Relaxed surfaces of Ni12Cu2Ge2Al13 (P4/m)

Miller indices refer to the conventional cell with roughly a = 6.4 Å, c = 8.6 Å. A slab's termination, or an adsorbate's site, needn't be the most stable one. Unless it was free, the lattice is the bulk crystal's, which may come from another functional.

A (213) slab with Cl added as an adsorbate (65 Al, 1 Cl, 10 Cu, 10 Ge and 60 Ni atoms), relaxed in r2SCAN with the first 87 atoms held:
146
Lattice="12.5103 0 0 3.3038 13.9907 0 0 0 22.4104" pbc="T T F"
Ge 11.502 13.585 5.64
Ge 0.984 4.15 5.724
Al 4.321 0.553 5.803
Al 5.488 6.088 5.848
Al 14.133 6.947 5.835
Al 10.204 7.83 5.812
Al 6.222 8.85 5.789
Al 14.835 9.913 5.817
Al 7.019 11.607 5.77
Al 15.481 12.599 5.777
Al 12.793 1.387 5.888
Al 8.941 2.385 5.921
Al 4.895 3.228 5.869
Cu 7.2 4.216 5.857
Al 9.551 5.119 5.882
Al 10.861 10.746 5.916
Cu 5.321 13.525 5.908
Ni 10.502 0.446 6.038
Ni 6.632 1.413 6.037
Ni 2.587 2.33 6.025
Ni 11.223 3.294 5.973
Ni 3.228 5.038 5.996
Ni 11.856 5.93 5.991
Ni 7.834 6.896 6.049
Ni 3.843 7.97 6.001
Ni 8.649 9.76 6.012
Ni 4.668 10.808 5.973
Ni 13.134 11.822 6.045
Ni 9.267 12.691 6.037
Al 12.173 7.457 7.777
Ge 8.142 8.387 7.833
Al 12.782 10.238 7.807
Ni 8.569 0.886 7.933
Al 10.831 1.922 7.911
Al 6.968 2.795 7.928
Al 11.433 4.657 7.944
Ni 13.768 5.548 7.921
Al 3.605 6.456 7.879
Cu 2.006 8.42 7.919
Al 4.331 9.402 7.867
Ni 6.643 10.285 7.927
Al 8.957 11.24 7.931
Ni 15.12 11.232 7.937
Al 4.917 12.119 7.944
Ni 11.248 12.24 7.915
Cu 7.239 13.087 7.878
Ni 15.787 13.981 7.949
Al 6.263 0.029 8.01
Al 2.265 0.978 7.976
Ni 4.619 1.847 8.003
Ni 13.126 2.826 7.969
Al 2.921 3.712 7.958
Ni 5.268 4.627 7.988
Al 7.559 5.526 7.965
Ni 9.822 6.585 8.011
Ni 5.888 7.461 7.957
Ni 10.474 9.236 7.955
Ge 13.53 13.09 7.981
Ni 12.497 8.867 9.839
Ni 10.486 0.487 9.939
Al 8.862 2.336 9.909
Ge 4.843 3.275 9.925
Al 9.48 5.088 9.925
Ni 11.808 6.063 9.917
Al 14.101 6.962 9.936
Ni 7.951 7.065 9.908
Cu 3.909 7.949 9.886
Ni 8.58 9.72 9.88
Al 10.835 10.783 9.888
Al 6.98 11.641 9.927
Ni 13.12 11.689 9.904
Al 4.274 0.42 10.023
Al 0.333 1.348 9.951
Ni 6.529 1.483 10.031
Cu 11.201 3.254 10.024
Ni 7.158 4.138 10.003
Al 1.009 4.241 9.974
Ni 3.301 5.14 9.993
Al 5.629 6.115 9.986
Ge 10.266 7.928 9.985
Al 6.247 8.866 10.001
Al 14.776 9.855 9.959
Ni 4.623 10.716 9.971
Al 15.462 12.597 9.955
Ni 5.293 13.504 10.006
Al 11.433 13.552 9.983
Ni 2.612 2.336 10.071
Ni 9.231 3.747 11.949
Ni 5.285 4.616 11.91
Ni 9.839 6.578 11.921
Ni 1.983 8.378 11.939
Ni 10.491 9.357 11.912
Al 12.846 10.223 11.935
Al 8.848 11.18 11.901
Ge 4.88 12.087 11.915
Ni 8.51 0.906 11.956
Al 10.793 1.8 12.043
Ni 4.648 1.957 12.013
Ge 6.991 2.818 12.047
Cu 13.113 2.786 11.995
Al 11.508 4.751 12.034
Ni 1.341 5.66 11.975
Al 7.55 5.675 11.95
Al 3.686 6.556 11.955
Al 12.185 7.49 11.957
Al 8.143 8.409 11.981
Al 4.282 9.283 11.999
Ni 6.546 10.322 11.984
Ni 15.137 11.207 11.962
Cu 11.176 12.099 12.019
Ni 7.163 12.966 12.002
Al 13.504 13.064 11.968
Al 9.465 13.941 11.967
Ni 3.298 13.951 11.975
Al 2.336 0.97 12.116
Al 2.939 3.74 12.143
Ni 6.56 1.429 13.814
Ni 5.26 13.327 13.84
Ni 10.45 0.389 13.932
Ni 11.267 3.234 13.912
Ni 7.256 4.276 13.86
Ni 3.254 5.311 13.897
Ni 11.874 6.168 13.923
Ni 3.893 7.913 13.94
Ni 12.522 8.875 13.889
Ni 8.477 9.797 13.874
Ni 4.607 10.744 13.881
Ni 9.144 12.521 13.881
Al 4.266 0.465 14.039
Al 5.561 6.073 14.039
Al 10.21 7.979 14.038
Al 6.173 8.818 14.001
Al 2.319 9.812 14.028
Cu 13.095 11.656 14.012
Al 12.77 1.283 14.076
Al 8.906 2.348 14.119
Al 4.888 3.356 14.137
Al 13.48 4.271 14.061
Al 9.612 5.107 14.057
Cu 7.909 6.985 14.053
Al 10.786 10.661 14.11
Al 15.438 12.584 14.134
Al 11.413 13.566 14.132
Ge 14.12 7.058 14.182
Ge 6.918 11.617 14.282
Cl 3.938 1.952 15.821

A (130) slab (65 Al, 10 Cu, 10 Ge and 60 Ni atoms), relaxed in r2SCAN:
145
Lattice="8.5933 0 0 0 20.33 0 0 0 22.4825" pbc="T T F"
Ge 1.519 2.018 7.02
Ge 7.075 2.018 7.02
Al 4.297 18.35 7.007
Al 4.297 6.023 7.123
Al 1.414 6.051 7.071
Al 7.179 6.051 7.071
Al 1.454 10.097 7.081
Al 4.297 10.051 7.093
Al 7.139 10.097 7.081
Cu 2.963 12.195 7.102
Cu 5.63 12.195 7.102
Al 4.297 14.353 7.15
Al 1.368 18.314 7.144
Al 7.226 18.314 7.144
Al 4.297 2.023 7.203
Ni 0 3.976 7.235
Al 1.45 14.306 7.158
Al 7.144 14.306 7.158
Ni 2.819 0.007 7.323
Ni 5.774 0.007 7.323
Ni 0 0.108 7.262
Ni 2.787 4.026 7.278
Ni 5.807 4.026 7.278
Ni 2.89 8.061 7.299
Ni 5.704 8.061 7.299
Ni 0 16.241 7.287
Ni 0 8.117 7.353
Ni 2.873 16.338 7.371
Ni 5.72 16.338 7.371
Al 1.381 12.155 9.012
Al 7.212 12.155 9.012
Al 4.297 4.047 9.124
Al 4.297 0.094 9.229
Ni 0 2.038 9.151
Al 1.371 4.086 9.218
Al 7.222 4.086 9.218
Ni 2.836 6.067 9.235
Ni 5.758 6.067 9.235
Ni 0 6.176 9.226
Ge 1.507 8.123 9.187
Al 4.297 8.108 9.232
Ge 7.086 8.123 9.187
Ni 0 10.106 9.203
Ni 2.839 10.16 9.226
Ni 5.754 10.16 9.226
Al 4.297 12.19 9.205
Ni 2.823 14.205 9.246
Ni 5.771 14.205 9.246
Al 1.383 16.305 9.242
Al 7.21 16.305 9.242
Cu 2.931 18.319 9.213
Cu 5.662 18.319 9.213
Al 1.371 20.313 9.243
Al 7.222 20.313 9.243
Ni 2.784 2.044 9.255
Ni 5.81 2.044 9.255
Ni 0 14.217 9.294
Al 4.297 16.197 9.303
Ni 0 8.134 11.141
Ni 2.796 12.19 11.146
Ni 5.797 12.19 11.146
Ni 0 12.257 11.138
Al 4.297 1.964 11.235
Al 1.374 2.082 11.22
Al 7.22 2.082 11.22
Cu 2.918 4.066 11.241
Cu 5.676 4.066 11.241
Al 4.297 6.168 11.248
Ni 2.794 8.137 11.24
Ni 5.799 8.137 11.24
Al 4.297 10.164 11.173
Ge 1.491 14.231 11.241
Al 4.297 14.231 11.241
Ge 7.102 14.231 11.241
Al 1.383 18.271 11.226
Al 7.21 18.271 11.226
Ni 2.794 20.325 11.242
Ni 5.799 20.325 11.242
Al 1.374 6.05 11.262
Al 7.22 6.05 11.262
Al 1.383 10.191 11.256
Al 7.21 10.191 11.256
Ni 0 16.205 11.344
Ni 2.796 16.272 11.336
Ni 5.797 16.272 11.336
Al 4.297 18.298 11.31
Ni 0 20.328 11.341
Ni 2.836 2.065 13.247
Ni 5.758 2.065 13.247
Ni 2.784 6.088 13.227
Ni 5.81 6.088 13.227
Al 1.371 8.149 13.24
Al 7.222 8.149 13.24
Al 1.383 12.157 13.241
Al 7.21 12.157 13.241
Al 4.297 12.265 13.179
Ni 0 14.245 13.189
Ni 2.823 14.257 13.237
Ni 5.771 14.257 13.237
Ge 1.507 0.009 13.295
Al 4.297 0.024 13.251
Ge 7.086 0.009 13.295
Ni 0 1.956 13.256
Al 1.371 4.046 13.264
Al 7.222 4.046 13.264
Ni 0 6.094 13.332
Al 4.297 8.038 13.254
Cu 2.931 10.143 13.269
Cu 5.662 10.143 13.269
Al 4.297 16.272 13.278
Ni 2.839 18.302 13.257
Ni 5.754 18.302 13.257
Ni 0 18.356 13.279
Al 4.297 4.085 13.358
Al 1.381 16.307 13.471
Al 7.212 16.307 13.471
Ni 0 0.015 15.129
Ni 2.873 12.124 15.111
Ni 5.72 12.124 15.111
Ni 2.89 0.07 15.184
Ni 5.704 0.07 15.184
Ni 2.787 4.106 15.204
Ni 5.807 4.106 15.204
Ni 0 4.156 15.247
Ni 0 8.024 15.221
Ni 2.819 8.125 15.16
Ni 5.774 8.125 15.16
Ni 0 12.221 15.195
Al 4.297 6.109 15.279
Al 1.368 10.148 15.339
Al 7.226 10.148 15.339
Al 4.297 14.109 15.333
Al 1.45 14.156 15.325
Al 7.144 14.156 15.325
Al 1.414 2.081 15.411
Al 4.297 2.109 15.359
Al 7.179 2.081 15.411
Cu 2.963 16.267 15.381
Cu 5.63 16.267 15.381
Al 1.454 18.365 15.402
Al 4.297 18.411 15.389
Al 7.139 18.365 15.402
Ge 1.519 6.114 15.463
Ge 7.075 6.114 15.463
Al 4.297 10.112 15.476

A (130) slab with Cl added as an adsorbate (65 Al, 1 Cl, 10 Cu, 10 Ge and 60 Ni atoms), relaxed in r2SCAN with the first 87 atoms held:
146
Lattice="8.5933 0 0 0 20.33 0 0 0 22.4825" pbc="T T F"
Ge 1.519 2.018 5.77
Ge 7.075 2.018 5.77
Al 1.414 6.051 5.821
Al 7.179 6.051 5.821
Al 1.454 10.097 5.831
Al 4.297 10.051 5.843
Al 7.139 10.097 5.831
Al 4.297 18.35 5.757
Al 4.297 6.023 5.873
Cu 2.963 12.195 5.852
Cu 5.63 12.195 5.852
Al 1.45 14.306 5.908
Al 7.144 14.306 5.908
Al 4.297 14.353 5.9
Al 1.368 18.314 5.894
Al 7.226 18.314 5.894
Ni 0 0.108 6.012
Al 4.297 2.023 5.953
Ni 0 3.976 5.985
Ni 2.787 4.026 6.028
Ni 5.807 4.026 6.028
Ni 2.89 8.061 6.049
Ni 5.704 8.061 6.049
Ni 0 16.241 6.037
Ni 2.819 0.007 6.073
Ni 5.774 0.007 6.073
Ni 0 8.117 6.103
Ni 2.873 16.338 6.121
Ni 5.72 16.338 6.121
Al 1.381 12.155 7.762
Al 7.212 12.155 7.762
Ni 0 2.038 7.901
Al 4.297 4.047 7.874
Ge 1.507 8.123 7.937
Ge 7.086 8.123 7.937
Al 4.297 0.094 7.979
Ni 2.784 2.044 8.005
Ni 5.81 2.044 8.005
Al 1.371 4.086 7.968
Al 7.222 4.086 7.968
Ni 2.836 6.067 7.985
Ni 5.758 6.067 7.985
Ni 0 6.176 7.976
Al 4.297 8.108 7.982
Ni 0 10.106 7.953
Ni 2.839 10.16 7.976
Ni 5.754 10.16 7.976
Al 4.297 12.19 7.955
Ni 0 14.217 8.044
Ni 2.823 14.205 7.996
Ni 5.771 14.205 7.996
Al 1.383 16.305 7.992
Al 7.21 16.305 7.992
Cu 2.931 18.319 7.963
Cu 5.662 18.319 7.963
Al 1.371 20.313 7.993
Al 7.222 20.313 7.993
Al 4.297 16.197 8.053
Ni 0 8.134 9.891
Al 4.297 10.164 9.923
Ni 2.796 12.19 9.896
Ni 5.797 12.19 9.896
Ni 0 12.257 9.888
Al 4.297 1.964 9.985
Al 1.374 2.082 9.97
Al 7.22 2.082 9.97
Cu 2.918 4.066 9.991
Cu 5.676 4.066 9.991
Al 1.374 6.05 10.012
Al 7.22 6.05 10.012
Al 4.297 6.168 9.998
Ni 2.794 8.137 9.99
Ni 5.799 8.137 9.99
Al 1.383 10.191 10.006
Al 7.21 10.191 10.006
Ge 1.491 14.231 9.991
Al 4.297 14.231 9.991
Ge 7.102 14.231 9.991
Al 1.383 18.271 9.976
Al 7.21 18.271 9.976
Ni 2.794 20.325 9.992
Ni 5.799 20.325 9.992
Ni 0 16.205 10.094
Ni 2.796 16.272 10.086
Ni 5.797 16.272 10.086
Al 4.297 18.298 10.06
Ni 0 20.328 10.091
Al 4.295 12.271 11.921
Ni 0.005 14.246 11.95
Ge 1.511 0.02 12.022
Al 4.294 0.023 11.983
Ge 7.09 0.04 12.02
Ni 0.009 1.976 12.007
Ni 2.838 2.078 12.001
Ni 5.749 2.065 12.002
Al 7.223 4.048 12.005
Al 1.373 4.058 12.006
Ni 2.785 6.096 11.978
Ni 5.812 6.091 11.98
Al 4.298 8.041 11.996
Al 1.37 8.152 11.985
Al 7.222 8.155 11.986
Cu 2.934 10.143 12.018
Cu 5.657 10.143 12.02
Al 7.211 12.143 11.98
Al 1.386 12.156 11.981
Ni 2.823 14.266 11.994
Ni 5.767 14.285 12.037
Al 4.283 16.285 12.026
Ni 2.825 18.312 11.973
Al 4.297 4.092 12.103
Ni 8.59 6.1 12.076
Ni 5.792 18.278 12.126
Ni 8.573 18.353 12.086
Al 1.373 16.313 12.238
Al 7.205 16.301 12.165
Ni 0.021 0.067 13.853
Ni 2.886 0.117 13.916
Ni 5.7 0.089 13.913
Ni 5.812 4.116 13.946
Ni 2.819 8.116 13.903
Ni 5.772 8.121 13.905
Ni 2.864 12.104 13.854
Ni 5.699 12.091 13.853
Ni 0.026 12.183 13.939
Ni 2.789 4.121 13.951
Ni 8.59 4.17 13.989
Al 4.298 6.113 14.026
Ni 0.001 8.016 13.968
Al 7.147 14.036 14.038
Al 4.302 2.131 14.114
Al 1.372 10.128 14.094
Al 7.227 10.139 14.089
Al 1.447 14.139 14.084
Al 4.266 14.075 14.102
Cu 5.559 16.22 14.119
Cu 2.945 16.265 14.144
Al 1.492 18.415 14.129
Al 4.241 18.446 14.095
Al 1.415 2.113 14.162
Al 7.178 2.09 14.17
Ge 1.517 6.115 14.214
Ge 7.074 6.12 14.216
Al 4.289 10.096 14.231
Al 7.178 18.504 14.219
Cl 7.065 16.986 15.868

A (130) slab with Cl added as an adsorbate (65 Al, 1 Cl, 10 Cu, 10 Ge and 60 Ni atoms), relaxed in r2SCAN with the first 87 atoms held:
146
Lattice="8.5933 0 0 0 20.33 0 0 0 22.4825" pbc="T T F"
Ge 1.519 2.018 5.77
Ge 7.075 2.018 5.77
Al 1.414 6.051 5.821
Al 7.179 6.051 5.821
Al 1.454 10.097 5.831
Al 4.297 10.051 5.843
Al 7.139 10.097 5.831
Al 4.297 18.35 5.757
Al 4.297 6.023 5.873
Cu 2.963 12.195 5.852
Cu 5.63 12.195 5.852
Al 1.45 14.306 5.908
Al 7.144 14.306 5.908
Al 4.297 14.353 5.9
Al 1.368 18.314 5.894
Al 7.226 18.314 5.894
Ni 0 0.108 6.012
Al 4.297 2.023 5.953
Ni 0 3.976 5.985
Ni 2.787 4.026 6.028
Ni 5.807 4.026 6.028
Ni 2.89 8.061 6.049
Ni 5.704 8.061 6.049
Ni 0 16.241 6.037
Ni 2.819 0.007 6.073
Ni 5.774 0.007 6.073
Ni 0 8.117 6.103
Ni 2.873 16.338 6.121
Ni 5.72 16.338 6.121
Al 1.381 12.155 7.762
Al 7.212 12.155 7.762
Ni 0 2.038 7.901
Al 4.297 4.047 7.874
Ge 1.507 8.123 7.937
Ge 7.086 8.123 7.937
Al 4.297 0.094 7.979
Ni 2.784 2.044 8.005
Ni 5.81 2.044 8.005
Al 1.371 4.086 7.968
Al 7.222 4.086 7.968
Ni 2.836 6.067 7.985
Ni 5.758 6.067 7.985
Ni 0 6.176 7.976
Al 4.297 8.108 7.982
Ni 0 10.106 7.953
Ni 2.839 10.16 7.976
Ni 5.754 10.16 7.976
Al 4.297 12.19 7.955
Ni 0 14.217 8.044
Ni 2.823 14.205 7.996
Ni 5.771 14.205 7.996
Al 1.383 16.305 7.992
Al 7.21 16.305 7.992
Cu 2.931 18.319 7.963
Cu 5.662 18.319 7.963
Al 1.371 20.313 7.993
Al 7.222 20.313 7.993
Al 4.297 16.197 8.053
Ni 0 8.134 9.891
Al 4.297 10.164 9.923
Ni 2.796 12.19 9.896
Ni 5.797 12.19 9.896
Ni 0 12.257 9.888
Al 4.297 1.964 9.985
Al 1.374 2.082 9.97
Al 7.22 2.082 9.97
Cu 2.918 4.066 9.991
Cu 5.676 4.066 9.991
Al 1.374 6.05 10.012
Al 7.22 6.05 10.012
Al 4.297 6.168 9.998
Ni 2.794 8.137 9.99
Ni 5.799 8.137 9.99
Al 1.383 10.191 10.006
Al 7.21 10.191 10.006
Ge 1.491 14.231 9.991
Al 4.297 14.231 9.991
Ge 7.102 14.231 9.991
Al 1.383 18.271 9.976
Al 7.21 18.271 9.976
Ni 2.794 20.325 9.992
Ni 5.799 20.325 9.992
Ni 0 16.205 10.094
Ni 2.796 16.272 10.086
Ni 5.797 16.272 10.086
Al 4.297 18.298 10.06
Ni 0 20.328 10.091
Al 4.297 12.257 11.922
Ni 0 14.235 11.936
Ge 1.519 0.019 12.014
Al 4.297 0.016 12.002
Ge 7.075 0.019 12.014
Ni 0 1.996 11.985
Ni 2.84 2.064 12.002
Ni 5.753 2.064 12.002
Al 1.372 4.051 12.006
Al 7.221 4.051 12.006
Ni 2.784 6.089 11.979
Ni 5.809 6.089 11.979
Al 4.297 8.038 11.999
Al 1.37 8.152 11.986
Al 7.223 8.152 11.986
Cu 2.932 10.14 12.02
Cu 5.661 10.14 12.02
Al 1.382 12.149 11.987
Al 7.211 12.149 11.987
Ni 2.822 14.244 11.983
Ni 5.771 14.244 11.983
Al 4.297 16.252 11.985
Ni 2.855 18.28 12.047
Ni 5.738 18.28 12.047
Al 4.297 4.083 12.105
Ni 0 6.099 12.082
Ni 0 18.36 12.098
Al 1.37 16.301 12.222
Al 7.223 16.301 12.222
Ni 0 0.076 13.781
Ni 2.869 0.061 13.931
Ni 5.725 0.061 13.931
Ni 2.819 8.121 13.905
Ni 5.774 8.121 13.905
Ni 2.873 12.111 13.852
Ni 5.72 12.111 13.852
Ni 0 12.21 13.942
Ni 2.787 4.106 13.951
Ni 5.806 4.106 13.951
Ni 0 4.161 13.987
Al 4.297 6.108 14.027
Ni 0 8.018 13.969
Al 4.297 2.101 14.109
Al 1.367 10.143 14.093
Al 7.226 10.143 14.093
Al 1.452 14.138 14.066
Al 4.297 14.085 14.086
Al 7.141 14.138 14.066
Cu 3.001 16.249 14.072
Cu 5.593 16.249 14.072
Al 1.413 2.085 14.161
Al 7.18 2.085 14.161
Ge 1.52 6.114 14.208
Ge 7.074 6.114 14.208
Al 4.297 10.107 14.227
Al 1.439 18.381 14.202
Al 4.297 18.42 14.185
Al 7.155 18.381 14.202
Cl 0 17.673 15.931
